Relaxed structures from a DFT study of these cases:
- interstitial Cl in RuAl (Pm-3m)
- Cl on Al's site in RuAl (Pm-3m)
- Cl on Ru's site in RuAl (Pm-3m)

They can include metastable forms and reference structures, such as a clean host or a free molecule. Learned potentials proposed many of the starting structures, and made any amorphous part.

A periodic cell (Al108ClRu108), relaxed in r2SCAN:
217
Lattice="8.9509 8.9509 8.9509 -8.9509 8.9509 -8.9509 -8.9509 -8.9509 8.9509" pbc="T T T"
Ru -8.951 5.998 -5.975
Ru -8.951 8.867 -5.883
Al -7.418 7.435 -4.451
Al -7.383 10.443 -4.46
Ru -11.931 5.966 -2.982
Ru -8.951 5.968 -2.985
Ru -5.97 5.966 -2.982
Ru -5.945 8.949 -2.97
Ru -5.945 11.937 -2.97
Al -13.392 4.501 -1.517
Al -10.43 4.484 -1.501
Al -7.472 4.484 -1.501
Al -4.51 4.501 -1.517
Al -1.533 4.5 -1.516
Al -1.483 7.449 -1.478
Al -7.468 7.472 -1.502
Al -4.475 7.461 -1.489
Al -4.463 10.443 -1.483
Al -1.484 10.443 -1.481
Al -4.475 13.424 -1.489
Al -1.483 13.436 -1.478
Ru -14.84 3.032 -0.048
Ru -11.902 3.001 -0.017
Ru -8.951 2.987 -0.003
Ru -6 3.001 -0.017
Ru -3.062 3.032 -0.048
Ru 0 5.936 0.007
Ru -11.917 5.982 -0.004
Ru -8.951 5.977 -0.002
Ru -5.984 5.982 -0.004
Ru -3.006 5.981 -0.002
Ru 0 8.944 0.005
Ru -5.971 8.957 -0.001
Ru -2.98 8.95 0.006
Ru -5.971 11.929 -0.001
Ru -2.98 11.935 0.006
Ru 0 11.941 0.005
Ru 0 14.949 0.007
Al -15.786 1.492 1.492
Al -13.271 1.492 1.492
Al -10.432 1.492 1.492
Al -7.469 1.492 1.492
Al -4.631 1.492 1.492
Al -2.116 1.492 1.492
Cl 0 1.492 1.492
Al -13.385 4.497 1.492
Al -10.433 4.486 1.492
Al -7.469 4.486 1.492
Al -4.517 4.497 1.492
Al -1.568 4.491 1.492
Al -1.488 7.448 1.492
Al 1.488 7.448 1.492
Al -7.467 7.47 1.492
Al -4.488 7.467 1.492
Al -4.475 10.443 1.492
Al -1.486 10.443 1.492
Al 1.486 10.443 1.492
Al -1.488 13.438 1.492
Al 1.488 13.438 1.492
Ru -14.84 -0.048 3.032
Ru -11.902 -0.017 3.001
Ru -8.951 -0.003 2.987
Ru -6 -0.017 3.001
Ru -3.062 -0.048 3.032
Ru -14.84 3.032 3.032
Ru -11.902 3.001 3.001
Ru -8.951 2.987 2.987
Ru -6 3.001 3.001
Ru -3.062 3.032 3.032
Ru 0 5.936 2.976
Ru -11.917 5.982 2.987
Ru -8.951 5.977 2.986
Ru -5.984 5.982 2.987
Ru -3.006 5.981 2.986
Ru 0 8.944 2.978
Ru -5.971 8.957 2.984
Ru -2.98 8.95 2.978
Ru -5.971 11.929 2.984
Ru -2.98 11.935 2.978
Ru 0 11.941 2.978
Ru 0 3.068 3.068
Al -13.392 -1.517 4.501
Al -10.43 -1.501 4.484
Al -7.472 -1.501 4.484
Al -4.51 -1.517 4.501
Al -1.533 -1.516 4.5
Al -13.385 1.492 4.497
Al -10.433 1.492 4.486
Al -7.469 1.492 4.486
Al -4.517 1.492 4.497
Al -1.568 1.492 4.491
Al -13.392 4.501 4.501
Al -10.43 4.484 4.484
Al -7.472 4.484 4.484
Al -4.51 4.501 4.501
Al -1.533 4.5 4.5
Al 1.533 4.5 4.5
Al -1.483 7.449 4.462
Al 1.483 7.449 4.462
Al -7.468 7.472 4.485
Al -4.475 7.461 4.473
Al -4.463 10.443 4.467
Al -1.484 10.443 4.464
Al 1.484 10.443 4.464
Al 4.463 10.443 4.467
Al -4.475 13.424 4.473
Al -1.483 13.436 4.462
Al 1.483 13.436 4.462
Ru 0 0.007 5.936
Ru 0 2.976 5.936
Ru -8.951 -5.975 5.998
Ru -11.931 -2.982 5.966
Ru -8.951 -2.985 5.968
Ru -5.97 -2.982 5.966
Ru -11.917 -0.004 5.982
Ru -8.951 -0.002 5.977
Ru -5.984 -0.004 5.982
Ru -3.006 -0.002 5.981
Ru -11.917 2.987 5.982
Ru -8.951 2.986 5.977
Ru -5.984 2.987 5.982
Ru -3.006 2.986 5.981
Ru -11.931 5.966 5.966
Ru -8.951 5.968 5.968
Ru -5.97 5.966 5.966
Ru -2.981 5.969 5.969
Ru 0 5.966 5.966
Ru 2.981 5.969 5.969
Ru -5.945 8.949 5.954
Ru -2.966 8.947 5.953
Ru 0 8.949 5.957
Ru 2.966 8.947 5.953
Ru 5.945 8.949 5.954
Ru -5.945 11.937 5.954
Ru -2.966 11.938 5.953
Ru 0 11.937 5.957
Ru 2.966 11.938 5.953
Ru 5.945 11.937 5.954
Al -7.418 -4.451 7.435
Al -1.483 -1.478 7.449
Al -1.488 1.492 7.448
Al 1.488 1.492 7.448
Al -1.483 4.462 7.449
Al 1.483 4.462 7.449
Al -7.418 7.435 7.435
Al -4.441 7.434 7.434
Al 4.441 7.434 7.434
Al 7.418 7.435 7.435
Al -7.383 10.443 7.443
Al -4.434 10.443 7.438
Al -1.482 10.443 7.449
Al 1.482 10.443 7.449
Al 4.434 10.443 7.438
Al 7.383 10.443 7.443
Al -7.468 -1.502 7.472
Al -4.475 -1.489 7.461
Al -7.467 1.492 7.47
Al -4.488 1.492 7.467
Al -7.468 4.485 7.472
Al -4.475 4.473 7.461
Al -1.479 7.45 7.45
Al 1.479 7.45 7.45
Ru -8.951 -5.883 8.867
Ru -5.945 -2.97 8.949
Ru 0 0.005 8.944
Ru 0 2.978 8.944
Ru -5.945 5.954 8.949
Ru -2.966 5.953 8.947
Ru 0 5.957 8.949
Ru 2.966 5.953 8.947
Ru 5.945 5.954 8.949
Ru -8.951 8.867 8.867
Ru -5.889 8.903 8.903
Ru -2.951 8.934 8.934
Ru 0 8.948 8.948
Ru 2.951 8.934 8.934
Ru 5.889 8.903 8.903
Ru -5.971 -0.001 8.957
Ru -2.98 0.006 8.95
Ru -5.971 2.984 8.957
Ru -2.98 2.978 8.95
Al -7.383 -4.46 10.443
Al -4.463 -1.483 10.443
Al -1.484 -1.481 10.443
Al -4.475 1.492 10.443
Al -1.486 1.492 10.443
Al 1.486 1.492 10.443
Al -4.463 4.467 10.443
Al -1.484 4.464 10.443
Al 1.484 4.464 10.443
Al 4.463 4.467 10.443
Al -7.383 7.443 10.443
Al -4.434 7.438 10.443
Al -1.482 7.449 10.443
Al 1.482 7.449 10.443
Al 4.434 7.438 10.443
Al 7.383 7.443 10.443
Ru -5.945 -2.97 11.937
Ru -5.971 -0.001 11.929
Ru -2.98 0.006 11.935
Ru 0 0.005 11.941
Ru -5.971 2.984 11.929
Ru -2.98 2.978 11.935
Ru 0 2.978 11.941
Ru -5.945 5.954 11.937
Ru -2.966 5.953 11.938
Ru 0 5.957 11.937
Ru 2.966 5.953 11.938
Ru 5.945 5.954 11.937
Al -4.475 -1.489 13.424
Al -1.483 -1.478 13.436
Al -1.488 1.492 13.438
Al 1.488 1.492 13.438
Al -4.475 4.473 13.424
Al -1.483 4.462 13.436
Al 1.483 4.462 13.436
Ru 0 0.007 14.949

A periodic cell (Al108ClRu107), relaxed in r2SCAN:
216
Lattice="8.9509 8.9509 8.9509 -8.9509 8.9509 -8.9509 -8.9509 -8.9509 8.9509" pbc="T T T"
Ru -5.956 8.943 -5.956
Ru -5.923 5.927 -5.923
Al -4.464 4.469 -4.464
Al -7.461 7.453 -4.482
Al -4.455 7.458 -4.455
Al -4.456 10.434 -4.456
Ru -3.004 3.008 -3.004
Ru -8.952 5.965 -2.99
Ru -5.971 5.968 -2.982
Ru -2.973 5.962 -2.973
Ru -5.964 8.949 -2.982
Ru -2.97 8.947 -2.97
Ru -2.976 11.932 -2.976
Al -7.457 1.486 -1.487
Al -10.442 4.477 -1.495
Al -7.464 4.475 -1.494
Al -4.485 4.478 -1.488
Al -1.481 4.457 -1.481
Al -1.477 7.445 -1.477
Al -7.47 7.468 -1.502
Al -4.474 7.456 -1.491
Al -4.473 10.44 -1.491
Al -1.482 10.446 -1.482
Al -1.495 13.424 -1.495
Ru -14.988 0.025 0.025
Ru -11.974 0.006 0.006
Ru -8.951 0.003 0.003
Ru -5.956 0.004 0.004
Ru -2.988 0.006 0.006
Ru 0.025 2.914 0.025
Ru -11.932 2.987 -0.002
Ru -8.953 2.984 -0.001
Ru -5.977 2.987 -0.001
Ru -2.992 2.972 -0.005
Ru 0.006 5.927 0.006
Ru -8.951 5.97 -0.003
Ru -5.976 5.973 -0.003
Ru -2.986 5.961 -0.001
Ru -5.967 8.95 -0.002
Ru -2.981 8.948 0
Ru 0.003 8.951 0.003
Ru -2.985 11.93 -0.001
Ru 0.004 11.946 0.004
Ru 0.006 14.913 0.006
Cl 0.317 0.317 0.317
Al -7.457 -1.487 1.486
Al -13.42 1.506 1.506
Al -10.45 1.487 1.487
Al -7.458 1.49 1.49
Al -4.492 1.509 1.509
Al -10.442 4.478 1.489
Al -7.464 4.476 1.489
Al -4.485 4.479 1.483
Al -1.498 4.468 1.49
Al 1.506 4.481 1.506
Al -1.483 7.449 1.481
Al -7.465 7.464 1.494
Al -4.476 7.457 1.487
Al 1.487 7.452 1.487
Al -4.475 10.44 1.487
Al -1.487 10.445 1.486
Al 1.49 10.443 1.49
Al -1.506 13.418 1.499
Al 1.509 13.41 1.509
Al -1.634 1.601 1.601
Al 1.601 16.268 1.601
Al 1.679 1.679 1.679
Ru 0.025 0.025 2.914
Ru -3.004 -3.004 3.008
Ru -11.932 -0.002 2.987
Ru -8.953 -0.001 2.984
Ru -5.977 -0.001 2.987
Ru -2.992 -0.005 2.972
Ru -11.926 2.989 2.989
Ru -8.953 2.981 2.981
Ru -5.977 2.99 2.99
Ru -3.024 3.028 3.028
Ru -0.008 2.995 2.995
Ru -8.951 5.965 2.979
Ru -5.969 5.966 2.977
Ru -2.983 5.969 2.98
Ru -0.002 5.969 2.987
Ru 2.989 5.975 2.989
Ru -5.964 8.95 2.974
Ru -2.978 8.948 2.975
Ru -0.001 8.949 2.984
Ru 2.981 8.949 2.981
Ru -2.985 11.928 2.982
Ru -0.001 11.925 2.987
Ru 2.99 11.925 2.99
Ru -0.005 14.91 2.972
Ru 3.058 3.058 3.058
Al -4.464 -4.464 4.469
Al -10.442 -1.495 4.477
Al -7.464 -1.494 4.475
Al -4.485 -1.488 4.478
Al -1.481 -1.481 4.457
Al -10.442 1.489 4.478
Al -7.464 1.489 4.476
Al -4.485 1.483 4.479
Al -1.498 1.49 4.468
Al 1.506 1.506 4.481
Al -10.436 4.477 4.477
Al -7.468 4.477 4.477
Al -4.482 4.486 4.486
Al -1.493 4.495 4.495
Al 1.483 4.495 4.495
Al 4.506 4.506 4.506
Al -7.452 7.445 4.467
Al -4.473 7.463 4.466
Al -1.495 7.46 4.477
Al 1.489 7.46 4.478
Al 4.477 7.466 4.477
Al -4.472 10.434 4.466
Al -1.494 10.438 4.475
Al 1.489 10.438 4.476
Al 4.477 10.434 4.477
Al -1.488 13.417 4.478
Al 1.483 13.417 4.479
Ru -5.923 -5.923 5.927
Ru 0.006 0.006 5.927
Ru -5.943 5.947 5.947
Ru -8.952 -2.99 5.965
Ru -5.971 -2.982 5.968
Ru -2.973 -2.973 5.962
Ru -8.951 -0.003 5.97
Ru -5.976 -0.003 5.973
Ru -2.986 -0.001 5.961
Ru -8.951 2.979 5.965
Ru -5.969 2.977 5.966
Ru -2.983 2.98 5.969
Ru -0.002 2.987 5.969
Ru 2.989 2.989 5.975
Ru -8.954 5.973 5.973
Ru -2.989 5.978 5.978
Ru -0.004 5.981 5.981
Ru 2.981 5.975 5.975
Ru 5.963 5.963 5.963
Ru -5.979 8.946 5.959
Ru -2.99 8.95 5.965
Ru 5.973 8.947 5.973
Ru -0.003 8.951 5.97
Ru 2.979 8.95 5.965
Ru -2.982 11.931 5.968
Ru -0.003 11.926 5.973
Ru 2.977 11.933 5.966
Al -1.477 -1.477 7.445
Al -1.483 1.481 7.449
Al -7.452 4.467 7.445
Al -7.397 7.38 7.38
Al 7.421 7.421 7.421
Al 4.467 10.45 7.445
Al 7.38 10.504 7.38
Al -7.461 -4.482 7.453
Al -4.455 -4.455 7.458
Al -7.47 -1.502 7.468
Al -4.474 -1.491 7.456
Al -7.465 1.494 7.464
Al -4.476 1.487 7.457
Al 1.487 1.487 7.452
Al -4.473 4.466 7.463
Al -1.495 4.477 7.46
Al 1.489 4.478 7.46
Al 4.477 4.477 7.466
Al -4.494 7.47 7.47
Al -1.505 7.474 7.474
Al 1.495 7.469 7.469
Al 4.473 7.456 7.456
Al -4.482 10.441 7.453
Al -1.502 10.432 7.468
Ru -5.956 -5.956 8.943
Ru -5.964 -2.982 8.949
Ru -2.97 -2.97 8.947
Ru -5.967 -0.002 8.95
Ru -2.981 0 8.948
Ru -5.964 2.974 8.95
Ru -2.978 2.975 8.948
Ru -0.001 2.984 8.949
Ru 2.981 2.981 8.949
Ru -5.979 5.959 8.946
Ru -2.99 5.965 8.95
Ru 5.973 5.973 8.947
Ru 0.003 0.003 8.951
Ru -0.003 5.97 8.951
Ru 2.979 5.965 8.95
Al -4.456 -4.456 10.434
Al -4.473 -1.491 10.44
Al -1.482 -1.482 10.446
Al -4.475 1.487 10.44
Al -1.487 1.486 10.445
Al 1.49 1.49 10.443
Al -4.472 4.466 10.434
Al -1.494 4.475 10.438
Al 1.489 4.476 10.438
Al 4.477 4.477 10.434
Al 4.467 7.445 10.45
Al -4.482 7.453 10.441
Al -1.502 7.468 10.432
Al 7.38 7.38 10.504
Ru -2.976 -2.976 11.932
Ru -2.985 -0.001 11.93
Ru 0.004 0.004 11.946
Ru -2.985 2.982 11.928
Ru -0.001 2.987 11.925
Ru 2.99 2.99 11.925
Ru -2.982 5.968 11.931
Ru -0.003 5.973 11.926
Ru 2.977 5.966 11.933
Al -1.495 -1.495 13.424
Al -1.506 1.499 13.418
Al 1.509 1.509 13.41
Al -1.488 4.478 13.417
Al 1.483 4.479 13.417
Ru 0.006 0.006 14.913
Ru -0.005 2.972 14.91
Al 1.601 1.601 16.268

A periodic cell (Al107ClRu108), relaxed in r2SCAN:
216
Lattice="8.9509 8.9509 8.9509 -8.9509 8.9509 -8.9509 -8.9509 -8.9509 8.9509" pbc="T T T"
Ru -8.935 8.946 -8.935
Ru -8.935 8.946 -5.983
Ru -5.983 8.946 -5.983
Ru -6 11.888 -6
Al -7.459 4.473 -4.473
Al -10.432 7.466 -4.486
Al -7.459 7.453 -4.472
Al -4.486 7.466 -4.486
Al -4.479 10.437 -4.479
Al -7.459 10.42 -4.382
Ru -11.935 2.982 -2.983
Ru -8.95 2.983 -2.982
Ru -5.968 2.983 -2.982
Ru -2.983 2.982 -2.983
Ru -11.932 5.968 -2.987
Ru -8.953 5.967 -2.984
Ru -5.966 5.967 -2.984
Ru -2.987 5.968 -2.987
Ru -8.96 8.939 -2.972
Ru -5.958 8.939 -2.972
Ru -2.988 8.951 -2.988
Ru -2.984 11.932 -2.984
Ru -2.981 14.919 -2.981
Al -10.443 1.495 -1.491
Al -7.459 1.492 -1.488
Al -4.475 1.495 -1.491
Al -10.443 4.477 -1.492
Al -7.459 4.475 -1.49
Al -4.475 4.477 -1.492
Al -1.494 4.478 -1.494
Al -7.459 7.454 -1.488
Al -4.47 7.454 -1.486
Al -1.498 7.465 -1.498
Al -4.476 10.446 -1.492
Al -1.492 10.443 -1.492
Al -1.495 13.421 -1.495
Al -1.481 16.417 -1.481
Ru -14.934 -0.005 0.016
Ru -8.953 0 0.001
Ru -5.965 0 0.001
Ru -14.951 2.937 0.033
Ru 0.033 2.937 0.033
Ru -11.942 2.991 -0.009
Ru -8.953 2.984 -0.001
Ru -5.966 2.984 -0.001
Ru -2.976 2.991 -0.009
Ru -8.951 5.966 0.003
Ru -5.967 5.966 0.003
Ru -2.982 5.967 0.003
Ru -0.013 5.975 -0.013
Ru -5.969 8.951 -0.002
Ru -2.985 8.954 0.001
Ru -0.001 8.952 -0.001
Ru -2.985 11.934 0.001
Ru -0.001 11.936 -0.001
Ru -0.006 14.91 -0.006
Al -7.459 -1.49 1.492
Al -13.333 1.469 1.492
Al -10.444 1.497 1.492
Al -7.459 1.493 1.492
Al -4.474 1.497 1.492
Al -1.586 1.469 1.492
Cl 1.492 1.812 1.492
Al -10.446 4.472 1.492
Al -7.459 4.471 1.492
Al -4.472 4.472 1.492
Al -1.486 4.474 1.492
Al 1.492 4.624 1.492
Al -7.459 7.461 1.492
Al -4.476 7.462 1.492
Al -1.493 7.464 1.492
Al 1.492 7.465 1.492
Al -4.479 10.443 1.492
Al -1.49 10.444 1.492
Al 1.492 10.442 1.492
Al -1.495 13.424 1.492
Al 1.492 13.423 1.492
Al 1.492 16.338 1.492
Al -1.495 16.404 1.492
Ru -11.934 -2.984 2.985
Ru -8.948 -2.985 2.984
Ru -5.97 -2.985 2.984
Ru -2.984 -2.984 2.985
Ru -11.923 -0.012 2.993
Ru -8.953 0 2.982
Ru -5.965 0 2.982
Ru -2.995 -0.012 2.993
Ru 0.033 2.937 2.951
Ru -11.942 2.991 2.992
Ru -8.953 2.984 2.984
Ru -5.966 2.984 2.984
Ru -2.976 2.991 2.992
Ru -8.951 5.966 2.981
Ru -5.967 5.966 2.981
Ru -2.982 5.967 2.981
Ru -0.013 5.975 2.997
Ru 2.997 5.975 2.997
Ru -5.969 8.951 2.986
Ru -2.985 8.954 2.983
Ru -0.001 8.952 2.985
Ru 2.985 8.952 2.985
Ru -2.985 11.934 2.983
Ru -0.001 11.936 2.984
Ru 2.984 11.936 2.984
Ru -0.006 14.91 2.99
Ru 2.99 14.91 2.99
Al -10.443 -4.474 4.476
Al -7.459 -4.479 4.479
Al -4.475 -4.474 4.476
Al -10.436 -1.497 4.481
Al -7.459 -1.489 4.474
Al -4.482 -1.497 4.481
Al -10.443 1.495 4.475
Al -7.459 1.492 4.472
Al -4.475 1.495 4.475
Al -1.488 1.486 4.472
Al -10.443 4.477 4.476
Al -7.459 4.475 4.474
Al -4.475 4.477 4.476
Al -1.494 4.478 4.477
Al 1.492 4.474 4.469
Al 4.477 4.478 4.477
Al -7.459 7.454 4.471
Al -4.47 7.454 4.469
Al -1.498 7.465 4.482
Al 1.492 7.464 4.477
Al 4.482 7.465 4.482
Al -4.476 10.446 4.476
Al -1.492 10.443 4.476
Al 1.492 10.444 4.474
Al 4.476 10.443 4.476
Al -1.495 13.421 4.479
Al 4.479 13.421 4.479
Ru -8.96 -5.96 5.975
Ru -5.959 -5.96 5.975
Ru -8.948 -2.984 5.969
Ru -5.97 -2.984 5.969
Ru -8.95 0.003 5.966
Ru -5.968 0.003 5.966
Ru -2.98 0.001 5.963
Ru -8.95 2.983 5.966
Ru -5.968 2.983 5.966
Ru -2.983 2.982 5.966
Ru -0.009 2.991 5.959
Ru 2.992 2.991 5.959
Ru -8.953 5.967 5.967
Ru -5.966 5.967 5.967
Ru -2.987 5.968 5.97
Ru 0.003 5.967 5.965
Ru 2.981 5.967 5.965
Ru -8.96 8.939 5.956
Ru -5.958 8.939 5.956
Ru -2.988 8.951 5.971
Ru 0.001 8.954 5.968
Ru 2.983 8.954 5.968
Ru 5.971 8.951 5.971
Al -7.459 10.42 7.365
Al -7.459 -4.477 7.465
Al -4.474 -4.473 7.457
Al -7.459 -1.487 7.458
Al -4.469 -1.486 7.453
Al -1.497 -1.497 7.465
Al -7.459 1.493 7.461
Al -4.475 1.492 7.459
Al -1.491 1.495 7.459
Al 1.492 1.497 7.457
Al -7.459 4.473 7.456
Al -4.472 4.47 7.456
Al -1.492 4.477 7.459
Al 1.492 4.472 7.456
Al 4.476 4.477 7.459
Al -7.459 7.453 7.456
Al -4.486 7.466 7.47
Al -1.486 7.454 7.454
Al 1.492 7.462 7.46
Al 4.469 7.454 7.454
Al -4.479 10.437 7.463
Al 7.463 10.437 7.463
Ru -5.954 -2.976 8.938
Ru -5.966 0.001 8.95
Ru 0.001 0 8.949
Ru -0.001 2.984 8.949
Ru 2.984 2.984 8.949
Ru -5.961 5.959 8.944
Ru -2.984 5.967 8.949
Ru 5.967 5.967 8.949
Ru -2.972 8.939 8.942
Ru 5.956 8.939 8.942
Ru -2.986 -2.984 8.954
Ru -2.983 0.003 8.951
Ru -5.967 2.985 8.95
Ru -2.982 2.983 8.952
Ru 0.003 5.966 8.951
Ru 2.981 5.966 8.951
Al -4.482 -4.477 10.443
Al -4.474 -1.487 10.443
Al -1.491 -1.489 10.443
Al -4.477 1.493 10.443
Al -1.488 1.492 10.443
Al 1.492 1.493 10.443
Al -4.473 4.473 10.443
Al -1.49 4.475 10.443
Al 1.492 4.471 10.443
Al 4.474 4.475 10.443
Al -4.472 7.453 10.443
Al -1.488 7.454 10.443
Al 4.471 7.454 10.443
Ru -2.986 -2.984 11.932
Ru -2.983 0.003 11.934
Ru 0.001 0 11.937
Ru -2.982 2.983 11.934
Ru -0.001 2.984 11.936
Ru 2.984 2.984 11.936
Al -1.497 -1.497 13.42
Al -1.491 1.495 13.427
Al 1.492 1.497 13.428
